Relaxed structures: R-3m GaGeTe(0001) on P-3m1 HfS2(0001)

3 cells of GaGeTe(0001) on 4 of HfS2(0001), with [1-100] along [11-20]; the film is strained by +3.4% and +3.4% in the plane and −1.8% along its normal. The learned potential PET-MAD placed the film on the substrate, for up to three pairs of terminations. DFT then relaxed up to 6 Å on each side of the interface, with the rest of the substrate held and the rest of the film rigid, and the same atoms of each slab alone.

The interface (12 Ga, 12 Ge, 16 Hf, 32 S and 12 Te atoms), relaxed in r2SCAN+rVV10:
84
Lattice="7.2596 0 0 -3.6298 6.287 0 0 0 57.6" pbc="T T F"
S 1.813 1.04 7.082
S 5.443 1.04 7.082
S -0.002 4.183 7.082
S 3.628 4.183 7.082
Hf 1.81 3.13 8.517
Hf 5.439 3.13 8.517
Hf -0.005 6.273 8.517
Hf 3.624 6.273 8.517
S -0.003 2.088 9.952
S 3.626 2.088 9.952
S -1.818 5.232 9.952
S 1.812 5.232 9.952
S 1.815 1.048 12.963
S 5.445 1.048 12.963
S 0 4.191 12.963
S 3.63 4.191 12.963
Hf 0 0 14.399
Hf 3.63 0 14.399
Hf -1.815 3.143 14.399
Hf 1.815 3.143 14.399
S 0 2.096 15.835
S 3.63 2.096 15.835
S -1.815 5.239 15.835
S 1.815 5.239 15.835
S 1.815 1.048 18.848
S 5.445 1.048 18.848
S 0 4.191 18.848
S 3.63 4.191 18.848
Hf 0 0 20.284
Hf 3.63 0 20.284
Hf -1.815 3.143 20.284
Hf 1.815 3.143 20.284
S 0 2.096 21.72
S 3.63 2.096 21.72
S -1.815 5.239 21.72
S 1.815 5.239 21.72
S 1.813 1.058 24.699
S 5.449 1.057 24.698
S 0.001 4.195 24.699
S 3.631 4.198 24.704
Hf 0.003 0.009 26.137
Hf 3.63 0.007 26.131
Hf -1.814 3.148 26.137
Hf 1.813 3.152 26.137
S 0 2.103 27.592
S 3.621 2.101 27.573
S -1.808 5.24 27.57
S 1.817 5.257 27.572
Te 4.9 2.045 31.034
Te 1.244 4.128 31.036
Te -2.384 6.257 31.039
Ga 0.042 2.049 32.242
Ga 3.674 4.143 32.21
Ga 0.045 6.239 32.213
Ge 3.673 4.144 34.646
Ge 0.044 6.24 34.647
Ge 0.043 2.049 34.666
Ge 2.464 2.05 35.395
Ge -1.166 4.146 35.395
Ge 2.464 6.242 35.395
Ga 2.469 2.053 37.828
Ga -1.16 4.148 37.828
Ga 2.469 6.244 37.828
Te 4.889 2.055 39.023
Te 1.259 4.15 39.023
Te -2.371 6.246 39.023
Te 2.462 2.048 42.544
Te -1.168 4.144 42.544
Te 2.462 6.239 42.544
Ga 4.882 2.048 43.743
Ga 1.252 4.144 43.743
Ga -2.378 6.24 43.743
Ge 4.884 2.049 46.175
Ge 1.254 4.144 46.175
Ge -2.376 6.24 46.175
Ge 0.045 2.049 46.928
Ge 3.675 4.145 46.928
Ge 0.045 6.241 46.928
Ga 0.049 2.05 49.359
Ga 3.679 4.146 49.359
Ga 0.049 6.242 49.359
Te 2.47 2.052 50.544
Te -1.16 4.147 50.544
Te 2.47 6.243 50.544

The strained slab of R-3m GaGeTe(0001) alone (12 Ga, 12 Ge and 12 Te atoms), relaxed in r2SCAN+rVV10:
36
Lattice="7.2596 0 0 -3.6298 6.287 0 0 0 33.6" pbc="T T F"
Te 4.885 2.046 7.038
Te 1.255 4.141 7.039
Te -2.374 6.239 7.039
Ga 0.046 2.048 8.229
Ga 3.676 4.143 8.227
Ga 0.047 6.238 8.229
Ge 0.045 2.05 10.66
Ge 3.675 4.145 10.659
Ge 0.045 6.24 10.66
Ge 2.465 2.05 11.413
Ge -1.165 4.146 11.413
Ge 2.465 6.242 11.413
Ga 2.47 2.053 13.845
Ga -1.16 4.148 13.845
Ga 2.47 6.244 13.845
Te 4.89 2.055 15.041
Te 1.26 4.151 15.041
Te -2.37 6.246 15.041
Te 2.462 2.048 18.561
Te -1.168 4.144 18.561
Te 2.462 6.24 18.561
Ga 4.883 2.049 19.76
Ga 1.253 4.144 19.76
Ga -2.377 6.24 19.76
Ge 4.885 2.049 22.192
Ge 1.255 4.145 22.192
Ge -2.375 6.24 22.192
Ge 0.046 2.05 22.945
Ge 3.675 4.145 22.945
Ge 0.045 6.241 22.945
Ga 0.05 2.05 25.376
Ga 3.68 4.146 25.376
Ga 0.05 6.242 25.376
Te 2.47 2.052 26.561
Te -1.16 4.148 26.561
Te 2.47 6.243 26.561
